Relaxed structures from a DFT study of N on O's site in amorphous In-Ga-Zn oxide (In:Ga:Zn = 2:1:3)

They can include metastable forms and reference structures, such as a clean host or a free molecule. Learned potentials proposed many of the starting structures, and made any amorphous part.

A periodic cell (Ga12In24NO89Zn36, charge +1), relaxed in r2SCAN:
162
Lattice="12.6289 0 0 0 12.6289 0 0 0 12.6289" pbc="T T T"
O 4.612 0.995 0.093
O 8.334 2.69 0.094
O 10.273 4.91 0.493
Zn 4.221 5.412 0.484
Zn 11.784 11.916 0.531
O 5.787 4.252 0.574
O 0.288 7.015 0.611
O 0.561 3.675 0.805
O 7.559 7.202 0.817
O 8.648 10.393 0.8
O 0.619 0.557 0.894
Zn 11.858 8.695 1.137
In 6.64 11.31 1.118
Zn 9.066 1.354 1.212
Zn 8.926 5.928 1.599
Zn 1.417 2.222 1.779
In 1.362 5.582 1.768
O 1.929 10.131 1.811
In 11.387 3.665 1.882
Zn 4.458 1.036 1.98
Zn 1.695 12.054 2.076
O 4.936 6.075 2.224
O 8.102 0.007 2.294
O 6.085 2.201 2.251
In 6.003 7.851 2.258
O 10.932 11.776 2.288
Ga 6.112 4.138 2.439
Ga 9.239 11.141 2.438
O 10.018 2.297 2.71
O 6.765 9.793 2.66
O 5.402 12.069 2.697
O 2.743 1.138 2.757
O 7.83 4.729 2.886
O 2.528 4.163 2.998
O 9.686 6.891 3.048
O 12.351 5.11 3.089
O 2.135 7.074 3.135
O 11.932 8.818 3.05
Ga 2.477 8.899 3.104
O 4.303 8.977 3.059
O 0.053 2.387 3.187
Zn 11.583 6.834 3.351
In 11.569 0.702 3.492
O 0.677 12.055 3.748
In 6.682 0.833 3.834
Ga 5.024 10.562 3.752
Zn 8.956 3.39 3.95
O 5.08 4.121 4.042
In 3.722 5.826 3.966
O 9.189 10.311 4.05
Zn 3.732 2.707 4.083
O 6.728 7.595 4.178
Zn 0.132 10.278 4.272
Ga 7.669 9.241 4.379
In 0.945 3.836 4.484
In 8.331 6.257 4.556
Zn 10.555 8.71 4.597
O 3.495 11.22 4.593
In 2.295 0.322 4.818
O 1.784 9.17 4.875
O 4.828 1.284 4.978
O 7.565 2.492 5.031
O 9.617 4.666 5.327
O 11.865 6.917 5.316
O 6.144 10.049 5.256
O 10.975 0.434 5.445
O 2.23 2.348 5.411
O 7.755 12.454 5.389
O 2.079 5.367 5.539
O 8.917 8.145 5.457
Zn 6.135 3.752 5.64
In 1.239 7.288 5.646
O 4.33 6.683 5.794
O 11.541 9.972 5.758
Zn 10.055 11.337 5.754
O 12.153 3.381 5.954
O 7.097 5.357 6.033
Zn 5.413 8.271 6.038
Zn 11.35 5.187 6.053
Ga 8.073 1.333 6.417
In 2.818 10.442 6.444
O 1.464 12.033 6.53
Ga 11.359 1.846 6.598
In 6.788 11.247 6.949
Zn 8.646 4.518 7.013
In 4.669 1.276 7.088
O 9.614 1.965 7.173
O 5.021 3.426 7.224
In 3.721 5.188 7.191
O 8.918 10.652 7.15
Zn 1.609 2.595 7.293
Zn 8.867 8.601 7.345
O 4.619 11.731 7.272
O 6.869 8.458 7.448
O 4.025 8.952 7.408
Zn 6.676 6.535 7.467
Zn 12.016 9.171 7.485
O 1.027 7.954 7.647
O 6.768 0.857 7.7
O 12.564 1.668 8.046
O 11.633 5.469 7.97
O 8.669 6.34 8.057
O 2.079 4.342 8.22
O 2.974 1.51 8.267
O 7.97 3.612 8.498
O 10.475 8.336 8.53
In 0.62 12.188 8.512
O 5.291 5.821 8.593
Ga 10.396 6.516 8.757
O 11.866 10.62 8.81
O 2.182 10.747 8.809
In 0.803 6.019 8.917
N 4.38 9.253 8.905
Ga 4.01 11.131 8.948
Zn 8.986 2.128 9.023
Zn 9.212 10.986 9.009
Zn 2.438 8.668 9.105
O 7.072 10.925 9.066
In 6.066 3.842 9.294
Zn 6.306 9.059 9.259
Zn 3.086 2.858 9.625
O 9.197 0.287 9.746
Zn 12.451 2.958 9.742
O 2.512 6.831 9.811
In 6.766 0.153 9.93
Zn 7.99 6.48 9.904
Zn 4.175 5.999 10.247
O 4.672 12.3 10.154
O 10.531 2.66 10.335
O 6.534 2.121 10.402
O 12.568 7.57 10.417
O 12.408 0.202 10.452
O 4.298 4.042 10.456
O 9.908 5.885 10.47
In 11.498 9.383 10.509
O 0.067 4.796 10.577
O 7.353 8.13 10.608
Ga 10.723 0.824 10.724
O 1.523 2.408 10.748
O 9.577 10.238 10.773
O 7.35 4.933 10.865
In 9.205 4.008 11.404
Zn 1.656 7.193 11.646
Zn 1.255 0.728 11.658
Zn 1.479 4.05 11.74
O 2.599 8.884 11.698
In 11.515 6.247 11.814
O 4.918 6.903 11.871
Zn 4.513 8.741 11.947
Zn 8.929 11.707 11.875
Ga 4.246 12.028 11.905
O 2.428 11.8 12.03
O 7.165 12.497 12.059
In 8.612 8.691 12.153
Zn 6.604 5.968 12.274
O 10.557 8.108 12.387
O 12.475 10.193 12.417
O 10.294 0.379 12.471
In 6.303 2.266 12.468
O 5.079 10.46 12.541
O 2.448 5.516 12.561
Ga 1.714 10.185 12.568

A periodic cell (Ga12In24NO89Zn36, charge +1), relaxed in HSE06:
162
Lattice="12.6289 0 0 0 12.6289 0 0 0 12.6289" pbc="T T T"
O 4.631 0.981 0.098
O 8.31 2.674 0.073
O 10.271 4.901 0.496
Zn 4.215 5.449 0.512
Zn 11.779 11.923 0.542
O 5.772 4.255 0.59
O 0.268 6.99 0.611
O 0.556 3.666 0.819
O 7.553 7.204 0.819
O 8.647 10.386 0.803
O 0.632 0.543 0.888
Zn 11.856 8.683 1.129
In 6.641 11.301 1.122
Zn 9.062 1.362 1.211
Zn 8.923 5.938 1.608
Zn 1.406 2.204 1.792
In 1.357 5.577 1.771
O 1.931 10.124 1.815
In 11.396 3.67 1.885
Zn 4.472 1.017 1.984
Zn 1.699 12.048 2.086
O 4.935 6.105 2.238
O 8.093 0.009 2.285
O 6.085 2.2 2.258
In 6.017 7.854 2.286
O 10.911 11.808 2.289
Ga 6.117 4.129 2.444
Ga 9.229 11.151 2.435
O 10.023 2.321 2.697
O 6.78 9.784 2.655
O 5.423 12.063 2.709
O 2.754 1.13 2.764
O 7.823 4.739 2.89
O 2.518 4.169 3.003
O 11.923 8.814 3.046
O 12.356 5.102 3.085
O 9.691 6.88 3.063
O 2.156 7.072 3.106
Ga 2.493 8.89 3.101
O 4.314 8.998 3.07
O 0.046 2.38 3.197
Zn 11.588 6.825 3.368
In 11.562 0.707 3.499
O 0.663 12.052 3.745
In 6.69 0.844 3.835
Ga 5.019 10.579 3.769
Zn 8.961 3.412 3.952
O 5.069 4.125 4.026
In 3.714 5.82 3.965
O 9.188 10.326 4.045
Zn 3.733 2.699 4.088
O 6.736 7.61 4.197
Zn 0.144 10.259 4.279
Ga 7.671 9.26 4.38
In 0.949 3.836 4.479
In 8.338 6.271 4.565
Zn 10.55 8.731 4.576
O 3.49 11.249 4.602
In 2.256 0.322 4.816
O 1.802 9.158 4.872
O 4.863 1.307 4.981
O 7.579 2.5 5.027
O 9.624 4.685 5.333
O 11.895 6.915 5.315
O 6.152 10.071 5.254
O 10.985 0.442 5.444
O 2.223 2.336 5.399
O 8.922 8.159 5.444
O 7.749 12.476 5.39
O 2.075 5.374 5.525
Zn 6.136 3.759 5.62
In 1.251 7.288 5.661
O 4.334 6.659 5.791
O 11.544 9.968 5.761
Zn 10.067 11.335 5.765
O 12.159 3.383 5.944
O 7.106 5.36 6.017
Zn 5.426 8.261 6.022
Zn 11.361 5.193 6.061
Ga 8.07 1.351 6.419
In 2.825 10.465 6.439
O 1.457 12.028 6.527
Ga 11.369 1.853 6.595
In 6.787 11.279 6.938
Zn 8.638 4.524 7.014
In 4.686 1.288 7.075
O 9.624 1.958 7.168
O 5.022 3.434 7.207
In 3.734 5.178 7.184
O 8.906 10.663 7.152
Zn 1.626 2.594 7.292
Zn 8.861 8.608 7.331
O 4.627 11.752 7.266
O 6.87 8.427 7.439
O 4.042 8.992 7.373
Zn 6.682 6.508 7.472
Zn 12.015 9.157 7.491
O 1.041 7.943 7.65
O 6.771 0.86 7.696
O 12.577 1.662 8.032
O 11.643 5.494 7.976
O 8.671 6.316 8.077
O 2.089 4.361 8.205
O 3.006 1.528 8.25
O 7.937 3.578 8.466
O 10.461 8.332 8.52
In 0.616 12.174 8.505
O 5.288 5.807 8.593
Ga 10.396 6.519 8.764
N 4.372 9.254 8.839
O 11.907 10.595 8.831
O 2.194 10.768 8.792
In 0.806 6.011 8.926
Ga 4.019 11.132 8.93
Zn 8.995 2.13 9.013
O 7.052 10.937 9.047
Zn 9.168 10.989 9.02
Zn 2.449 8.661 9.091
Zn 6.306 9.055 9.234
In 6.068 3.838 9.295
Zn 3.088 2.853 9.629
O 9.188 0.286 9.749
Zn 12.454 2.937 9.759
O 2.498 6.829 9.825
In 6.751 0.15 9.941
Zn 8.002 6.479 9.925
Zn 4.167 5.989 10.245
O 4.676 12.268 10.163
O 10.516 2.658 10.343
O 12.402 0.234 10.426
O 6.501 2.109 10.405
O 4.311 4.035 10.446
O 12.543 7.568 10.421
O 9.914 5.872 10.473
In 11.491 9.378 10.512
O 0.064 4.796 10.578
O 7.357 8.137 10.611
Ga 10.71 0.821 10.72
O 1.532 2.411 10.756
O 9.58 10.226 10.77
O 7.363 4.924 10.877
In 9.207 4.006 11.425
Zn 1.255 0.714 11.646
Zn 1.642 7.187 11.652
O 2.582 8.88 11.717
Zn 1.459 4.052 11.754
In 11.504 6.247 11.811
O 4.913 6.901 11.871
Zn 8.927 11.694 11.879
Ga 4.254 12.015 11.912
Zn 4.485 8.737 11.976
O 2.436 11.792 12.032
O 7.155 12.451 12.046
In 8.606 8.69 12.157
Zn 6.592 5.965 12.277
O 10.54 8.099 12.387
O 12.471 10.194 12.419
O 10.289 0.371 12.46
In 6.28 2.29 12.458
O 2.441 5.512 12.579
Ga 1.707 10.189 12.574
O 5.072 10.453 12.567

A periodic cell (Ga12In24NO89Zn36, net moment 1 μB), relaxed in r2SCAN:
162
Lattice="12.6289 0 0 0 12.6289 0 0 0 12.6289" pbc="T T T"
O 4.635 1.007 0.077
O 8.355 2.689 0.097
O 10.297 4.91 0.525
Zn 4.233 5.514 0.488
Zn 11.81 11.901 0.511
O 5.742 4.261 0.61
O 0.233 6.978 0.724
O 0.6 3.709 0.837
O 7.581 7.217 0.82
O 8.673 10.355 0.765
O 0.659 0.551 0.853
Zn 11.828 8.719 1.1
In 6.651 11.287 1.09
Zn 9.068 1.333 1.19
Zn 8.931 5.943 1.602
Zn 1.393 2.21 1.77
In 1.416 5.59 1.829
O 1.95 10.176 1.768
In 11.411 3.707 1.917
Zn 4.493 1.035 1.966
Zn 1.703 12.063 2.06
O 6.144 2.166 2.234
O 4.846 6.181 2.225
In 5.947 7.904 2.216
O 10.931 11.76 2.266
O 8.137 12.606 2.291
Ga 6.166 4.078 2.43
Ga 9.25 11.079 2.405
O 6.76 9.784 2.612
O 2.77 1.196 2.739
O 10.025 2.313 2.7
O 5.438 12.091 2.702
O 7.864 4.708 2.87
O 11.797 8.861 2.99
O 2.55 4.226 3.087
O 12.373 5.137 3.131
O 9.704 6.874 3.073
Ga 2.44 8.943 3.077
O 0.075 2.404 3.22
O 2.176 7.105 3.184
O 4.267 9.041 3.177
Zn 11.62 6.881 3.356
In 11.488 0.752 3.455
O 0.592 12.114 3.666
In 6.755 0.82 3.835
Ga 4.946 10.657 3.784
Zn 8.998 3.412 3.996
O 5.12 4.126 3.994
O 9.138 10.274 4.026
Zn 3.766 2.711 4.067
In 3.787 5.852 4.055
O 6.689 7.568 4.128
Zn 12.579 10.337 4.15
Ga 7.602 9.217 4.347
In 0.956 3.915 4.534
In 8.309 6.244 4.533
O 3.45 11.435 4.577
In 2.114 0.433 4.747
Zn 10.498 8.665 4.655
O 1.577 9.349 4.689
O 4.973 1.406 5.025
O 7.607 2.476 5.029
O 6.103 10.08 5.217
O 9.667 4.707 5.338
O 11.93 6.994 5.317
O 10.902 0.455 5.405
O 2.264 2.411 5.402
O 7.812 12.416 5.433
O 8.823 8.134 5.481
O 2.092 5.508 5.608
Zn 6.074 3.699 5.656
In 1.324 7.503 5.695
O 11.453 10.01 5.736
Zn 9.929 11.339 5.704
O 12.142 3.398 5.953
O 7.15 5.257 5.993
O 4.61 6.409 5.963
Zn 5.126 8.416 5.991
Zn 11.386 5.27 6.077
Ga 8.07 1.329 6.433
In 2.669 10.61 6.358
O 1.309 12.191 6.476
Ga 11.335 1.852 6.568
O 3.337 8.7 6.637
Zn 8.672 4.59 7.039
In 6.805 11.174 6.971
In 4.676 1.23 7.099
Zn 6.361 6.538 7.145
O 9.606 1.965 7.177
O 8.905 10.536 7.169
Zn 1.558 2.45 7.266
O 4.968 3.482 7.299
In 3.493 5.162 7.323
O 4.642 11.602 7.283
Zn 8.721 8.497 7.397
O 6.593 8.514 7.464
Zn 11.909 9.184 7.459
O 6.754 0.87 7.703
O 0.874 7.979 7.705
O 12.495 1.638 8.047
O 11.583 5.483 8.01
O 8.653 6.472 7.998
O 2.97 1.42 8.239
O 1.852 4.131 8.243
Zn 2.789 8.481 8.548
In 0.583 12.181 8.505
O 8.081 3.684 8.569
O 2.209 10.776 8.617
O 10.506 8.328 8.662
Ga 10.314 6.502 8.819
O 11.749 10.668 8.788
O 5.781 5.901 8.859
In 0.781 6.061 8.915
O 2.88 6.531 8.948
Zn 9.066 2.157 9.035
Zn 9.452 10.992 8.956
Ga 4.006 11.091 8.979
O 7.095 10.922 9.076
In 6.107 3.799 9.271
Zn 6.362 9.114 9.353
N 4.381 9.281 9.549
Zn 3.046 2.827 9.562
O 9.262 0.289 9.717
Zn 12.504 3.032 9.671
Zn 7.615 6.364 9.682
In 6.814 0.142 9.926
O 4.69 12.356 10.104
Zn 4.284 6.004 10.199
O 4.273 4.034 10.335
O 6.579 2.108 10.397
O 10.6 2.671 10.353
O 12.441 0.15 10.459
O 9.936 5.857 10.512
O 0.151 7.535 10.502
In 11.537 9.314 10.484
O 0.13 4.822 10.591
O 7.395 8.067 10.592
Ga 10.778 0.836 10.719
O 1.529 2.402 10.753
O 9.618 10.23 10.76
O 7.37 4.878 10.949
In 9.225 4.022 11.401
Zn 4.561 8.808 11.539
Zn 1.302 0.708 11.618
Zn 1.515 4.033 11.752
In 11.545 6.2 11.825
O 4.927 6.899 11.82
O 2.642 8.786 11.847
Zn 8.967 11.684 11.85
Zn 1.605 7.234 11.85
O 2.47 11.773 11.916
Ga 4.297 12.04 11.862
In 8.654 8.651 12.091
O 7.212 12.493 12.054
Zn 6.634 6.018 12.25
O 10.621 8.106 12.291
O 12.515 10.183 12.383
O 10.324 0.374 12.459
In 6.321 2.303 12.451
O 2.44 5.558 12.538
Ga 1.762 10.188 12.528
O 5.091 10.472 12.514

A periodic cell (Ga12In24NO89Zn36, net moment 1 μB), relaxed in HSE06:
162
Lattice="12.6289 0 0 0 12.6289 0 0 0 12.6289" pbc="T T T"
O 4.657 0.999 0.08
O 8.342 2.673 0.081
O 10.303 4.9 0.527
Zn 4.232 5.538 0.503
Zn 11.803 11.905 0.52
O 5.74 4.265 0.617
O 0.217 6.955 0.722
O 0.667 0.535 0.845
O 0.6 3.696 0.846
O 7.583 7.215 0.821
O 8.669 10.351 0.779
Zn 11.835 8.711 1.09
In 6.647 11.286 1.095
Zn 9.071 1.342 1.199
Zn 8.93 5.942 1.613
Zn 1.383 2.186 1.776
In 1.411 5.577 1.828
O 1.952 10.162 1.762
In 11.42 3.704 1.916
Zn 4.501 1.023 1.966
Zn 1.704 12.05 2.062
O 4.866 6.186 2.239
In 5.968 7.901 2.235
O 6.13 2.178 2.252
O 10.907 11.792 2.267
O 8.12 12.616 2.288
Ga 6.157 4.089 2.438
Ga 9.233 11.098 2.413
O 6.762 9.786 2.611
O 2.776 1.184 2.74
O 10.035 2.329 2.698
O 5.448 12.088 2.712
O 7.853 4.713 2.874
O 11.793 8.856 2.985
O 2.54 4.228 3.095
O 12.38 5.122 3.124
O 9.713 6.862 3.079
O 2.2 7.093 3.141
Ga 2.457 8.927 3.065
O 0.067 2.393 3.216
O 4.278 9.046 3.16
Zn 11.626 6.868 3.357
In 11.491 0.75 3.462
O 0.592 12.107 3.665
In 6.741 0.834 3.84
Ga 4.952 10.652 3.784
Zn 8.988 3.423 3.998
O 5.103 4.135 3.994
In 3.777 5.854 4.049
O 9.133 10.29 4.029
Zn 3.758 2.713 4.077
O 6.721 7.577 4.121
Zn 12.603 10.316 4.157
Ga 7.605 9.226 4.353
In 0.953 3.904 4.527
In 8.323 6.257 4.537
Zn 10.497 8.678 4.628
O 3.452 11.428 4.578
In 2.115 0.418 4.739
O 1.597 9.314 4.679
O 4.965 1.407 5.027
O 7.597 2.487 5.033
O 6.106 10.081 5.22
O 9.659 4.716 5.342
O 11.939 6.982 5.306
O 10.917 0.45 5.401
O 2.243 2.391 5.386
O 7.778 12.443 5.434
O 8.835 8.144 5.473
O 2.084 5.516 5.593
Zn 6.072 3.73 5.651
In 1.308 7.496 5.699
O 11.464 9.996 5.736
Zn 9.956 11.329 5.721
O 12.133 3.393 5.929
O 7.147 5.287 5.978
O 4.588 6.423 5.959
Zn 5.125 8.439 6.029
Zn 11.383 5.265 6.081
Ga 8.057 1.348 6.437
In 2.685 10.621 6.359
O 1.326 12.183 6.471
Ga 11.342 1.848 6.561
O 3.341 8.732 6.659
Zn 8.65 4.618 7.04
In 6.806 11.199 6.957
In 4.695 1.249 7.09
O 9.615 1.937 7.167
Zn 6.34 6.533 7.152
O 8.892 10.548 7.167
Zn 1.578 2.433 7.264
O 4.957 3.511 7.287
In 3.473 5.165 7.302
O 4.665 11.614 7.278
Zn 8.717 8.488 7.384
O 6.6 8.507 7.475
Zn 11.907 9.175 7.47
O 6.747 0.882 7.708
O 0.873 7.957 7.698
O 12.509 1.626 8.026
O 11.595 5.505 8.009
O 8.668 6.459 8.012
O 3.009 1.431 8.226
O 1.855 4.131 8.225
O 8.038 3.641 8.519
In 0.584 12.165 8.495
Zn 2.761 8.482 8.55
O 2.229 10.8 8.61
O 10.492 8.33 8.666
Ga 10.325 6.506 8.827
O 11.823 10.632 8.812
O 5.81 5.902 8.877
In 0.784 6.052 8.919
O 2.877 6.523 8.934
Zn 9.084 2.166 9.018
Zn 9.315 10.985 8.993
Ga 4.019 11.101 8.961
O 7.106 10.952 9.069
In 6.107 3.804 9.271
Zn 6.393 9.129 9.363
N 4.382 9.287 9.543
Zn 3.045 2.836 9.557
O 9.244 0.296 9.726
Zn 12.51 3.01 9.688
Zn 7.625 6.371 9.693
In 6.799 0.16 9.94
O 4.699 12.332 10.113
Zn 4.293 6.003 10.181
O 4.282 4.039 10.319
O 12.436 0.185 10.429
O 6.54 2.113 10.409
O 10.588 2.667 10.354
O 9.956 5.834 10.51
O 0.137 7.529 10.502
In 11.528 9.313 10.478
O 0.134 4.822 10.588
O 7.408 8.076 10.613
Ga 10.762 0.829 10.713
O 1.541 2.405 10.758
O 9.619 10.226 10.769
O 7.397 4.876 10.956
In 9.234 4.02 11.424
Zn 1.297 0.696 11.606
Zn 4.554 8.8 11.566
Zn 1.502 4.037 11.762
In 11.542 6.201 11.819
O 4.924 6.893 11.817
O 2.626 8.791 11.825
Zn 1.593 7.236 11.862
Zn 8.964 11.679 11.867
O 2.479 11.771 11.924
Ga 4.305 12.034 11.868
O 7.201 12.457 12.044
In 8.658 8.653 12.111
Zn 6.631 6.016 12.247
O 10.615 8.102 12.284
O 12.515 10.184 12.383
O 10.322 0.37 12.45
In 6.308 2.328 12.451
Ga 1.761 10.189 12.524
O 5.09 10.47 12.527
O 2.436 5.558 12.557

A periodic cell (Ga12In24NO89Zn36, charge -1), relaxed in r2SCAN:
162
Lattice="12.6289 0 0 0 12.6289 0 0 0 12.6289" pbc="T T T"
O 4.606 1.004 0.094
O 8.317 2.689 0.115
Zn 4.307 5.504 0.416
O 10.271 4.907 0.501
Zn 11.814 11.942 0.52
O 5.552 4.076 0.674
O 0.181 6.945 0.74
O 0.585 3.716 0.827
O 7.583 7.284 0.802
O 8.717 10.382 0.753
O 0.676 0.586 0.859
Zn 11.815 8.711 1.089
In 6.659 11.273 1.112
Zn 9.033 1.336 1.203
Zn 8.845 5.914 1.55
Zn 1.415 2.251 1.788
In 1.421 5.6 1.825
In 11.398 3.72 1.899
O 1.898 10.249 1.857
Zn 4.518 1.023 1.986
Zn 1.694 12.13 2.103
O 4.824 6.201 2.2
In 5.929 7.907 2.219
O 6.186 2.09 2.297
O 10.943 11.787 2.275
O 8.145 12.588 2.308
Ga 6.135 3.997 2.419
Ga 9.275 11.075 2.408
O 6.847 9.728 2.576
O 10.013 2.326 2.693
O 5.447 12.066 2.741
O 2.786 1.211 2.771
O 7.812 4.689 2.854
O 9.653 6.811 3.02
O 11.757 8.864 2.981
O 2.523 4.216 3.073
O 12.361 5.141 3.122
Ga 2.439 8.963 3.088
O 0.063 2.412 3.211
O 2.168 7.122 3.206
O 4.268 9.084 3.184
Zn 11.555 6.868 3.313
In 11.457 0.781 3.48
O 0.558 12.153 3.696
Ga 4.892 10.694 3.845
In 6.773 0.778 3.88
Zn 8.972 3.413 3.983
O 5.096 4.09 3.988
In 3.78 5.823 4.022
O 9.157 10.301 4.041
Zn 3.762 2.67 4.087
Zn 12.571 10.35 4.129
O 6.618 7.584 4.184
Ga 7.617 9.228 4.315
In 0.933 3.914 4.525
In 8.272 6.232 4.513
Zn 10.547 8.658 4.699
O 1.557 9.372 4.688
O 3.43 11.47 4.655
In 2.073 0.437 4.794
O 7.626 2.453 5.05
O 4.999 1.411 5.079
O 6.124 10.113 5.182
O 9.661 4.708 5.312
O 11.91 7.005 5.28
O 10.849 0.485 5.428
O 2.249 2.422 5.41
O 8.84 8.12 5.408
O 7.815 12.394 5.489
Zn 6.059 3.648 5.648
O 2.058 5.488 5.587
In 1.324 7.5 5.649
O 11.473 10.029 5.749
Zn 9.931 11.334 5.717
O 12.117 3.392 5.944
O 4.593 6.33 5.944
Zn 5.18 8.362 5.86
O 7.144 5.214 5.987
Zn 11.377 5.279 6.053
In 2.66 10.599 6.426
Ga 8.073 1.312 6.466
O 3.391 8.68 6.526
O 1.268 12.186 6.494
Ga 11.303 1.868 6.599
Zn 8.682 4.558 7.02
In 6.799 11.096 6.993
In 4.683 1.178 7.145
Zn 6.318 6.508 7.112
O 9.576 2.023 7.217
O 8.915 10.492 7.166
Zn 1.53 2.43 7.268
O 4.972 3.454 7.315
In 3.457 5.082 7.265
Zn 8.726 8.459 7.338
O 4.683 11.585 7.335
O 6.653 8.473 7.366
Zn 11.97 9.203 7.472
O 0.917 7.967 7.66
O 6.77 0.89 7.753
O 8.75 6.463 7.911
O 11.638 5.482 7.982
O 12.47 1.65 8.068
O 2.948 1.414 8.238
O 1.827 4.104 8.242
Zn 3.035 8.393 8.468
In 0.615 12.196 8.538
O 8.116 3.779 8.646
O 2.24 10.822 8.602
O 10.557 8.334 8.673
Ga 10.38 6.511 8.788
O 11.83 10.655 8.809
O 5.852 5.901 8.866
In 0.816 6.097 8.897
O 2.923 6.471 8.867
Zn 9.311 10.952 8.988
Zn 9.006 2.17 9.081
O 7.142 10.873 9.105
Ga 4.04 11.009 9.053
In 6.102 3.792 9.275
Zn 6.309 8.988 9.296
Zn 3.027 2.83 9.555
Zn 7.746 6.24 9.582
N 4.415 9.255 9.576
O 9.254 0.292 9.73
Zn 12.49 3.063 9.669
In 6.797 0.11 9.935
O 4.691 12.364 10.126
Zn 4.306 6.008 10.154
O 4.27 4.031 10.313
O 6.635 2.106 10.383
O 10.584 2.688 10.367
O 12.439 0.163 10.479
O 9.938 5.838 10.464
O 0.192 7.54 10.505
In 11.569 9.332 10.476
O 0.145 4.841 10.575
O 7.442 7.961 10.583
Ga 10.776 0.855 10.716
O 1.522 2.412 10.757
O 9.632 10.248 10.77
O 7.331 4.921 11.03
In 9.176 4.026 11.414
Zn 4.405 8.908 11.48
Zn 1.315 0.717 11.625
Zn 1.524 4.045 11.754
In 11.536 6.188 11.802
O 4.837 6.946 11.775
Zn 6.67 6.46 11.932
Zn 1.596 7.217 11.876
Zn 8.976 11.722 11.855
O 2.454 11.753 11.907
Ga 4.288 12.03 11.884
In 8.689 8.698 12.069
O 7.205 12.493 12.066
O 10.643 8.108 12.244
O 2.617 8.728 12.197
In 6.288 2.294 12.428
O 12.494 10.205 12.413
O 10.326 0.409 12.466
O 2.452 5.55 12.553
Ga 1.734 10.211 12.615
O 5.067 10.498 12.596

A periodic cell (Ga12In24NO89Zn36, charge -1), relaxed in HSE06:
162
Lattice="12.6289 0 0 0 12.6289 0 0 0 12.6289" pbc="T T T"
O 4.635 1.003 0.096
O 8.293 2.676 0.1
Zn 4.305 5.529 0.436
O 10.271 4.896 0.501
Zn 11.806 11.946 0.529
O 5.532 4.076 0.694
O 0.163 6.92 0.738
O 0.58 3.701 0.836
O 7.583 7.292 0.804
O 8.718 10.376 0.762
O 0.68 0.571 0.854
Zn 11.823 8.705 1.081
In 6.657 11.271 1.116
Zn 9.024 1.343 1.206
Zn 8.835 5.911 1.556
Zn 1.404 2.228 1.796
In 1.411 5.585 1.825
In 11.402 3.715 1.897
O 1.909 10.235 1.853
Zn 4.528 1.015 1.984
Zn 1.695 12.118 2.106
O 4.838 6.216 2.217
In 5.947 7.908 2.241
O 6.171 2.099 2.328
O 10.918 11.818 2.274
O 8.125 12.591 2.304
Ga 6.123 3.998 2.434
Ga 9.26 11.09 2.412
O 6.858 9.726 2.573
O 10.016 2.341 2.688
O 2.792 1.196 2.773
O 5.453 12.061 2.751
O 7.794 4.696 2.859
O 9.649 6.798 3.024
O 11.75 8.857 2.976
O 2.508 4.218 3.08
O 12.36 5.124 3.114
Ga 2.455 8.947 3.082
O 0.052 2.401 3.209
O 2.186 7.109 3.165
O 4.278 9.09 3.189
Zn 11.551 6.853 3.305
In 11.455 0.78 3.483
O 0.553 12.143 3.693
In 6.759 0.787 3.888
Ga 4.888 10.699 3.854
Zn 8.959 3.425 3.982
O 5.071 4.095 3.991
In 3.764 5.82 4.014
O 9.155 10.32 4.044
Zn 3.753 2.66 4.099
Zn 12.595 10.327 4.142
O 6.631 7.601 4.193
Ga 7.621 9.245 4.318
In 0.926 3.902 4.517
In 8.276 6.247 4.514
Zn 10.551 8.661 4.685
O 1.573 9.333 4.68
O 3.427 11.468 4.669
In 2.061 0.418 4.791
O 4.994 1.408 5.086
O 7.617 2.463 5.055
O 6.131 10.127 5.183
O 9.649 4.721 5.313
O 11.908 6.996 5.263
O 10.863 0.482 5.422
O 2.222 2.398 5.393
O 8.846 8.131 5.398
O 7.785 12.416 5.493
Zn 6.056 3.674 5.641
O 2.044 5.492 5.572
In 1.3 7.491 5.65
Zn 9.953 11.322 5.728
O 11.483 10.014 5.754
O 12.104 3.391 5.921
O 4.568 6.337 5.935
Zn 5.188 8.375 5.855
O 7.138 5.241 5.972
Zn 11.37 5.277 6.056
Ga 8.061 1.328 6.467
O 3.412 8.713 6.541
In 2.691 10.617 6.451
O 1.277 12.17 6.493
Ga 11.309 1.867 6.59
Zn 8.663 4.588 7.018
In 6.802 11.121 6.985
In 4.701 1.189 7.14
Zn 6.293 6.5 7.117
O 9.585 1.996 7.208
In 3.44 5.085 7.245
O 8.907 10.503 7.168
Zn 1.549 2.419 7.266
O 4.964 3.481 7.304
Zn 8.718 8.456 7.324
O 4.703 11.599 7.342
O 6.653 8.46 7.365
Zn 11.979 9.191 7.485
O 0.919 7.941 7.647
O 6.767 0.916 7.76
O 8.764 6.462 7.92
O 12.482 1.644 8.046
O 11.649 5.502 7.98
O 2.984 1.43 8.223
O 1.834 4.107 8.225
Zn 3.091 8.373 8.465
In 0.615 12.185 8.531
O 8.095 3.76 8.619
O 2.265 10.864 8.605
O 10.556 8.334 8.679
Ga 10.391 6.515 8.794
O 11.886 10.627 8.834
O 5.875 5.895 8.878
In 0.82 6.097 8.898
O 2.928 6.457 8.859
Zn 9.259 10.954 9.005
Zn 9.022 2.174 9.065
O 7.132 10.898 9.089
Ga 4.059 11.016 9.057
In 6.103 3.787 9.257
Zn 6.323 8.991 9.292
Zn 3.027 2.837 9.551
Zn 7.76 6.234 9.589
N 4.434 9.267 9.584
O 9.248 0.293 9.732
Zn 12.496 3.046 9.682
In 6.79 0.12 9.949
Zn 4.319 5.99 10.147
O 4.7 12.359 10.139
O 4.291 4.021 10.303
O 12.437 0.197 10.45
O 6.612 2.109 10.385
O 10.571 2.685 10.371
O 9.952 5.818 10.459
O 0.178 7.529 10.505
In 11.562 9.32 10.475
O 0.148 4.843 10.57
O 7.459 7.968 10.594
Ga 10.764 0.851 10.712
O 1.532 2.417 10.761
O 9.635 10.237 10.772
O 7.351 4.925 11.044
In 9.178 4.023 11.432
Zn 4.397 8.908 11.486
Zn 1.309 0.709 11.616
Zn 1.506 4.049 11.764
In 11.53 6.185 11.794
O 4.835 6.939 11.771
Zn 6.676 6.482 11.921
Zn 1.581 7.215 11.893
Zn 8.977 11.71 11.864
O 2.466 11.759 11.924
Ga 4.299 12.031 11.892
In 8.695 8.7 12.081
O 7.201 12.448 12.053
O 10.639 8.102 12.237
O 2.594 8.737 12.162
In 6.263 2.338 12.41
O 12.495 10.207 12.416
O 10.322 0.404 12.456
O 2.446 5.549 12.572
Ga 1.734 10.218 12.612
O 5.063 10.502 12.613
